Relaxed structures from a DFT study of interstitial F at the Σ5 (310)[001] symmetric tilt grain boundary in fluorite CoSi2

They can include metastable forms and reference structures, such as a clean host or a free molecule. Learned potentials proposed many of the starting structures, and made any amorphous part.

A slab (Co58FSi116, net moment 0.8 μB), relaxed in r2SCAN with the first 30 atoms held:
175
Lattice="10.6311 0 0 0 8.4046 0 0 0 37.41" pbc="T T F"
Co 8.067 4.074 16.045
Si 1.344 8.139 16.164
Si 9.346 8.125 16.172
Si 1.404 2.187 16.713
Si 9.239 2.201 16.705
Co 5.44 6.574 16.734
Si 6.723 2.365 16.77
Si 3.931 2.54 16.78
Co 0.066 6.302 16.896
Co 10.599 3.744 17.556
Si 6.369 4.648 17.812
Co 4.032 4.795 17.834
Si 8.862 5.316 17.937
Co 2.718 0.79 18.036
Si 1.79 5.16 17.973
Si 3.649 7.077 18.015
Si 7.239 7.159 17.986
Co 8.003 0.861 18.071
Si 0.05 6.97 18.975
Si 9.291 2.719 19.149
Si 6.713 2.516 19.182
Si 1.285 2.681 19.154
Si 3.923 2.696 19.159
Co 5.461 6.512 19.225
Co 7.825 4.416 19.842
Si 6.624 0.042 19.986
Si 4.031 0.055 19.976
Si 9.226 0.244 19.969
Si 1.411 0.268 19.961
Co 2.617 4.339 19.97
Si 10.623 1.451 6.503
Co 5.286 1.533 6.809
Si 9.371 5.75 6.824
Si 1.227 5.724 6.863
Si 3.936 5.68 6.882
Co 2.613 4.083 7.545
Co 7.977 4.1 7.561
Si 1.392 8.197 7.587
Si 9.22 8.179 7.566
Si 3.965 8.306 7.597
Si 6.633 8.349 7.655
Co 5.323 6.604 8.299
Si 1.3 2.383 8.418
Si 3.968 2.435 8.4
Si 6.642 2.421 8.401
Si 9.283 2.43 8.398
Co -0.001 6.636 8.541
Si 3.978 4.898 9.248
Si 6.645 4.932 9.205
Si 9.268 4.924 9.246
Co 2.662 0.712 9.266
Co 7.988 0.727 9.275
Si 1.341 4.91 9.271
Co 5.308 3.253 10.104
Co 10.616 3.251 10.078
Si 4.024 7.426 10.056
Si 6.633 7.428 10.065
Si 1.349 7.46 10.143
Si 9.289 7.467 10.154
Si 1.318 1.562 10.931
Si 3.993 1.557 10.922
Si 6.641 1.575 10.929
Si 9.313 1.562 10.945
Co 2.695 5.77 10.935
Co 7.941 5.765 10.937
Si 1.345 4.071 11.759
Si 3.99 4.077 11.795
Si 6.628 4.087 11.775
Si 9.277 4.07 11.752
Co 0.015 8.284 11.82
Co 5.321 8.269 11.762
Co 2.665 2.381 12.606
Co 7.961 2.402 12.621
Si 1.354 6.593 12.634
Si 9.294 6.599 12.62
Si 3.992 6.599 12.668
Si 6.652 6.604 12.656
Si 9.287 0.722 13.434
Co 10.615 4.896 13.413
Si 1.37 0.692 13.461
Si 4.013 0.725 13.472
Si 6.625 0.729 13.463
Co 5.31 4.905 13.506
Si 1.278 3.176 14.248
Si 9.322 3.198 14.279
Si 3.928 3.255 14.291
Si 6.682 3.259 14.304
Co 8.011 7.484 14.347
Co 2.678 7.458 14.372
Si 6.72 5.722 15.085
Si 9.32 5.747 15.105
Si 1.323 5.762 15.054
Co 10.624 1.396 15.155
Co 5.31 1.634 15.222
Si 3.96 5.67 15.24
Si 6.65 8.329 15.946
Co 2.46 4.046 15.96
Si 4.025 8.332 15.982
Co 5.304 1.787 20.725
Co 10.595 1.866 20.807
Si 1.343 6.003 20.832
Si 9.252 6.01 20.798
Si 3.961 5.981 20.881
Si 6.671 6.017 21.014
Si 9.228 3.545 21.624
Co 2.646 7.727 21.645
Si 1.322 3.53 21.664
Si 3.978 3.488 21.664
Si 6.601 3.498 21.658
Co 7.99 7.737 21.681
Si 1.31 1.006 22.49
Si 3.985 0.997 22.503
Si 6.614 0.992 22.509
Si 9.291 1.024 22.507
Co 10.589 5.202 22.469
Co 5.289 5.162 22.566
Co 2.651 2.677 23.33
Co 7.936 2.689 23.323
Si 1.32 6.867 23.34
Si 3.96 6.872 23.356
Si 6.622 6.886 23.378
Si 9.281 6.876 23.365
Co 5.293 0.155 24.199
Co 10.618 0.16 24.157
Si 3.96 4.336 24.224
Si 6.617 4.338 24.233
Si 1.303 4.364 24.172
Si 9.284 4.354 24.179
Si 1.309 1.842 24.986
Si 9.274 1.844 25.008
Si 3.986 1.858 25.025
Si 6.612 1.856 25.036
Co 7.933 6.027 25.043
Co 2.65 6.022 25.062
Si 1.365 7.767 25.802
Si 9.229 7.76 25.805
Co 5.289 3.549 25.942
Co 10.625 3.504 25.88
Si 3.977 7.72 25.893
Si 6.588 7.697 25.913
Co 2.651 1.039 26.69
Co 7.925 1.001 26.704
Si 1.309 5.199 26.73
Si 9.29 5.195 26.674
Si 3.901 5.184 26.794
Si 6.671 5.193 26.773
Co 10.614 6.965 27.376
Si 9.305 2.637 27.539
Si 1.292 2.673 27.568
Si 3.954 2.698 27.583
Si 6.657 2.718 27.605
Co 5.25 6.831 27.66
Si 1.233 0.212 28.295
Si 6.641 0.115 28.395
Si 3.963 0.206 28.377
Si 9.243 0.169 28.407
Co 8.119 4.361 28.45
Co 2.517 4.35 28.603
Si 9.409 6.145 29.021
Si 1.241 6.168 29.151
Co 5.322 1.8 29.276
Co 10.595 1.839 29.299
Si 6.546 5.902 29.259
Si 3.789 6.202 29.284
Si 4.22 3.642 29.936
Co 10.625 4.324 30.034
Co 2.512 7.927 29.972
Si 8.786 2.911 30.146
Co 7.941 7.541 30.071
Si 1.803 2.826 30.173
Co 6.577 3.648 30.234
Si 7.009 1.161 30.63
Si 3.722 1.264 30.783
Si 8.285 5.237 30.914
F 4.054 1.272 32.359

A slab (Co58FSi116, net moment 1.2 μB), relaxed in r2SCAN with the first 30 atoms held:
175
Lattice="10.6311 0 0 0 8.4046 0 0 0 37.41" pbc="T T F"
Co 8.067 4.074 16.045
Si 1.344 8.139 16.164
Si 9.346 8.125 16.172
Si 1.404 2.187 16.713
Si 9.239 2.201 16.705
Co 5.44 6.574 16.734
Si 6.723 2.365 16.77
Si 3.931 2.54 16.78
Co 0.066 6.302 16.896
Co 10.599 3.744 17.556
Si 6.369 4.648 17.812
Co 4.032 4.795 17.834
Si 8.862 5.316 17.937
Co 2.718 0.79 18.036
Si 1.79 5.16 17.973
Si 3.649 7.077 18.015
Si 7.239 7.159 17.986
Co 8.003 0.861 18.071
Si 0.05 6.97 18.975
Si 9.291 2.719 19.149
Si 6.713 2.516 19.182
Si 1.285 2.681 19.154
Si 3.923 2.696 19.159
Co 5.461 6.512 19.225
Co 7.825 4.416 19.842
Si 6.624 0.042 19.986
Si 4.031 0.055 19.976
Si 9.226 0.244 19.969
Si 1.411 0.268 19.961
Co 2.617 4.339 19.97
F 1.061 5.791 5.207
Si 10.626 1.535 6.495
Co 5.298 1.504 6.83
Si 1.424 5.819 6.775
Si 3.966 5.702 6.883
Si 9.021 5.83 6.917
Co 2.644 4.098 7.592
Co 7.873 4.076 7.593
Si 1.378 8.256 7.571
Si 3.958 8.266 7.575
Si 9.201 8.288 7.578
Si 6.678 8.324 7.66
Co 5.361 6.595 8.33
Co 10.602 6.582 8.285
Si 1.312 2.409 8.425
Si 3.969 2.41 8.423
Si 6.622 2.372 8.447
Si 9.257 2.448 8.421
Si 1.313 4.911 9.247
Si 9.263 4.921 9.246
Co 2.642 0.689 9.257
Co 8.004 0.73 9.325
Si 3.993 4.908 9.259
Si 6.636 4.926 9.275
Co 5.296 3.245 10.128
Co 10.611 3.265 10.08
Si 1.297 7.42 10.056
Si 4.029 7.425 10.055
Si 6.649 7.427 10.082
Si 9.324 7.431 10.095
Si 3.979 1.541 10.921
Si 1.317 1.562 10.919
Co 2.665 5.779 10.915
Si 6.634 1.57 10.955
Si 9.324 1.57 10.96
Co 7.971 5.765 10.953
Si 1.342 4.074 11.758
Si 3.971 4.087 11.796
Si 6.636 4.088 11.786
Si 9.282 4.067 11.771
Co 0.021 8.264 11.769
Co 5.315 8.263 11.769
Co 2.657 2.378 12.603
Co 7.966 2.398 12.634
Si 1.349 6.591 12.63
Si 9.305 6.604 12.626
Si 3.98 6.595 12.655
Si 6.656 6.603 12.657
Si 1.353 0.683 13.44
Si 9.308 0.707 13.42
Co 10.62 4.894 13.422
Si 4.007 0.726 13.473
Si 6.626 0.725 13.468
Co 5.304 4.905 13.501
Si 1.279 3.169 14.25
Si 9.326 3.194 14.286
Si 3.924 3.253 14.289
Si 6.679 3.26 14.307
Co 8.015 7.485 14.349
Co 2.673 7.459 14.368
Si 6.717 5.724 15.082
Si 9.321 5.747 15.107
Si 1.327 5.763 15.056
Co 10.626 1.392 15.155
Co 5.309 1.633 15.222
Si 3.959 5.673 15.236
Si 6.651 8.329 15.946
Co 2.462 4.046 15.96
Si 4.022 8.329 15.979
Co 5.304 1.787 20.725
Co 10.595 1.866 20.807
Si 1.343 6.004 20.831
Si 9.252 6.01 20.797
Si 3.96 5.981 20.88
Si 6.673 6.018 21.014
Si 9.229 3.546 21.624
Co 2.646 7.728 21.644
Si 1.321 3.53 21.663
Si 3.979 3.489 21.664
Si 6.601 3.497 21.658
Co 7.99 7.737 21.681
Si 1.31 1.005 22.491
Si 3.985 0.997 22.503
Si 6.614 0.993 22.51
Si 9.291 1.024 22.507
Co 10.588 5.203 22.468
Co 5.29 5.163 22.565
Co 2.651 2.677 23.327
Co 7.937 2.689 23.322
Si 1.319 6.87 23.339
Si 3.961 6.873 23.354
Si 6.624 6.886 23.379
Si 9.28 6.877 23.367
Co 5.294 0.154 24.202
Co 10.617 0.159 24.159
Si 3.959 4.335 24.22
Si 6.621 4.341 24.231
Si 1.303 4.363 24.171
Si 9.281 4.356 24.179
Si 1.31 1.843 24.989
Si 9.273 1.843 25.01
Si 3.982 1.857 25.026
Si 6.615 1.854 25.036
Co 7.934 6.031 25.048
Co 2.648 6.024 25.054
Si 1.357 7.763 25.807
Si 9.239 7.757 25.816
Co 5.295 3.547 25.936
Co 10.623 3.508 25.879
Si 3.974 7.72 25.892
Si 6.587 7.698 25.916
Co 2.644 1.032 26.689
Co 7.926 0.999 26.707
Si 1.308 5.205 26.722
Si 9.295 5.204 26.677
Si 3.903 5.182 26.776
Si 6.67 5.193 26.771
Co 10.626 6.971 27.404
Si 9.303 2.638 27.534
Si 1.286 2.66 27.563
Si 3.955 2.695 27.563
Si 6.65 2.716 27.611
Co 5.243 6.834 27.667
Si 1.266 0.211 28.345
Si 6.637 0.119 28.397
Si 3.932 0.202 28.386
Si 9.239 0.172 28.419
Co 8.12 4.362 28.448
Co 2.523 4.35 28.565
Si 9.394 6.151 29.029
Si 1.229 6.143 29.167
Co 5.305 1.802 29.27
Co 10.578 1.845 29.299
Si 6.543 5.894 29.251
Si 3.79 6.162 29.254
Si 4.199 3.628 29.943
Co 10.581 4.326 30.049
Co 2.517 7.827 30.049
Si 8.759 2.903 30.141
Co 7.923 7.539 30.075
Si 1.772 2.871 30.151
Co 6.561 3.64 30.224
Si 6.991 1.157 30.643
Si 3.637 1.241 30.691
Si 8.255 5.233 30.915

A slab (Co58FSi116, net moment 3.1 μB), relaxed in r2SCAN with the first 30 atoms held:
175
Lattice="10.6311 0 0 0 8.4046 0 0 0 37.41" pbc="T T F"
Co 8.067 4.074 16.045
Si 1.344 8.139 16.164
Si 9.346 8.125 16.172
Si 1.404 2.187 16.713
Si 9.239 2.201 16.705
Co 5.44 6.574 16.734
Si 6.723 2.365 16.77
Si 3.931 2.54 16.78
Co 0.066 6.302 16.896
Co 10.599 3.744 17.556
Si 6.369 4.648 17.812
Co 4.032 4.795 17.834
Si 8.862 5.316 17.937
Co 2.718 0.79 18.036
Si 1.79 5.16 17.973
Si 3.649 7.077 18.015
Si 7.239 7.159 17.986
Co 8.003 0.861 18.071
Si 0.05 6.97 18.975
Si 9.291 2.719 19.149
Si 6.713 2.516 19.182
Si 1.285 2.681 19.154
Si 3.923 2.696 19.159
Co 5.461 6.512 19.225
Co 7.825 4.416 19.842
Si 6.624 0.042 19.986
Si 4.031 0.055 19.976
Si 9.226 0.244 19.969
Si 1.411 0.268 19.961
Co 2.617 4.339 19.97
Si 10.623 1.451 6.503
Co 5.286 1.533 6.809
Si 9.371 5.75 6.824
Si 1.227 5.724 6.863
Si 3.936 5.68 6.882
Co 2.613 4.083 7.545
Co 7.977 4.1 7.561
Si 1.392 8.197 7.587
Si 9.219 8.179 7.566
Si 3.965 8.306 7.597
Si 6.633 8.349 7.655
Co 5.323 6.604 8.299
Si 1.3 2.383 8.418
Si 3.968 2.435 8.4
Si 6.642 2.421 8.401
Si 9.283 2.43 8.398
Co -0.001 6.636 8.54
Si 3.978 4.898 9.248
Si 6.645 4.932 9.205
Si 9.268 4.924 9.246
Co 2.662 0.712 9.266
Co 7.988 0.727 9.275
Si 1.341 4.91 9.271
Co 5.307 3.253 10.104
Co 10.616 3.251 10.078
Si 4.024 7.426 10.056
Si 6.633 7.428 10.065
Si 1.348 7.46 10.143
Si 9.289 7.467 10.154
Si 1.318 1.562 10.931
Si 3.993 1.557 10.922
Si 6.641 1.575 10.929
Si 9.313 1.562 10.945
Co 2.695 5.77 10.935
Co 7.941 5.765 10.937
Si 1.345 4.071 11.759
Si 3.99 4.077 11.795
Si 6.628 4.087 11.775
Si 9.277 4.07 11.752
Co 0.015 8.284 11.82
Co 5.321 8.269 11.762
Co 2.665 2.381 12.606
Co 7.961 2.402 12.621
Si 1.354 6.593 12.634
Si 9.294 6.599 12.62
Si 3.992 6.599 12.668
Si 6.652 6.604 12.656
Si 9.287 0.722 13.434
Co 10.615 4.896 13.413
Si 1.37 0.692 13.461
Si 4.013 0.725 13.472
Si 6.625 0.729 13.463
Co 5.31 4.905 13.506
Si 1.278 3.176 14.248
Si 9.322 3.198 14.279
Si 3.928 3.255 14.291
Si 6.682 3.259 14.304
Co 8.011 7.484 14.347
Co 2.678 7.458 14.372
Si 6.72 5.722 15.085
Si 9.32 5.747 15.105
Si 1.323 5.762 15.054
Co 10.624 1.396 15.155
Co 5.31 1.634 15.222
Si 3.96 5.67 15.24
Si 6.65 8.329 15.946
Co 2.46 4.046 15.96
Si 4.025 8.331 15.982
Co 5.304 1.787 20.725
Co 10.596 1.866 20.807
Si 1.343 6.003 20.832
Si 9.253 6.01 20.798
Si 3.96 5.981 20.881
Si 6.671 6.017 21.014
Si 9.228 3.545 21.624
Co 2.646 7.726 21.644
Si 1.322 3.53 21.664
Si 3.978 3.488 21.665
Si 6.601 3.498 21.658
Co 7.99 7.737 21.681
Si 1.31 1.006 22.489
Si 3.985 0.997 22.503
Si 6.614 0.992 22.509
Si 9.291 1.024 22.506
Co 10.589 5.201 22.469
Co 5.289 5.162 22.566
Co 2.651 2.677 23.33
Co 7.936 2.688 23.323
Si 1.32 6.867 23.34
Si 3.96 6.872 23.356
Si 6.622 6.886 23.378
Si 9.281 6.876 23.365
Co 5.293 0.155 24.198
Co 10.619 0.16 24.157
Si 3.96 4.336 24.223
Si 6.618 4.338 24.233
Si 1.302 4.363 24.173
Si 9.284 4.353 24.18
Si 1.309 1.843 24.987
Si 9.274 1.844 25.009
Si 3.986 1.858 25.024
Si 6.612 1.855 25.036
Co 7.932 6.027 25.044
Co 2.649 6.022 25.062
Si 1.365 7.767 25.802
Si 9.229 7.76 25.804
Co 5.289 3.548 25.941
Co 10.624 3.504 25.883
Si 3.976 7.72 25.892
Si 6.589 7.698 25.912
Co 2.651 1.04 26.691
Co 7.925 1.001 26.704
Si 1.31 5.197 26.73
Si 9.288 5.194 26.674
Si 3.903 5.185 26.792
Si 6.669 5.194 26.773
Co 10.615 6.964 27.374
Si 9.303 2.638 27.544
Si 1.291 2.673 27.569
Si 3.957 2.698 27.583
Si 6.657 2.717 27.602
Co 5.25 6.834 27.659
Si 1.232 0.212 28.293
Si 6.643 0.114 28.395
Si 3.965 0.208 28.377
Si 9.243 0.167 28.406
Co 8.113 4.362 28.452
Co 2.52 4.349 28.605
Si 9.41 6.143 29.017
Si 1.241 6.168 29.149
Co 5.328 1.8 29.278
Co 10.594 1.837 29.301
Si 6.544 5.905 29.261
Si 3.787 6.205 29.278
Si 4.22 3.639 29.934
Co 0.003 4.326 30.05
Co 2.513 7.93 29.969
Co 7.945 7.539 30.07
Si 1.806 2.819 30.17
Si 8.788 2.92 30.154
Co 6.57 3.661 30.239
Si 7.015 1.157 30.628
Si 3.729 1.258 30.783
Si 8.3 5.235 30.914
F 4.057 1.27 32.36
